Relaxed crystal structures

BaSr(CO3)2 (P21/m), relaxed in r2SCAN:
{"group": "P2_1/m", "cell": {"a": 6.183, "b": 5.226, "c": 8.698, "beta": 90.13}, "sites": [["Ba", "2e", 0.7563, 0.25, 0.4122], ["Sr", "2e", 0.2568, 0.25, 0.0797], ["C", "2e", 0.9081, 0.25, 0.7695], ["C", "2e", 0.4213, 0.25, 0.7535], ["O", "2e", 0.9063, 0.25, 0.9172], ["O", "2e", 0.4091, 0.25, 0.6055], ["O", "4f", 0.9051, 0.4639, 0.6953], ["O", "4f", 0.4224, 0.4631, 0.8279]]}
